Relaxed crystal structures

SnSe (Fm-3m), relaxed in PBEsol:
{"group": "Fm-3m", "cell": {"a": 5.947}, "sites": [["Sn", "4a", 0, 0, 0], ["Se", "4b", 0.5, 0.5, 0.5]]}

SnAs (Fm-3m), relaxed in r2SCAN+rVV10:
{"group": "Fm-3m", "cell": {"a": 5.725}, "sites": [["Sn", "4a", 0, 0, 0], ["As", "4b", 0.5, 0.5, 0.5]]}

YbTe (Fm-3m), relaxed in r2SCAN+rVV10:
{"group": "Fm-3m", "cell": {"a": 6.226}, "sites": [["Yb", "4a", 0, 0, 0], ["Te", "4b", 0.5, 0.5, 0.5]]}
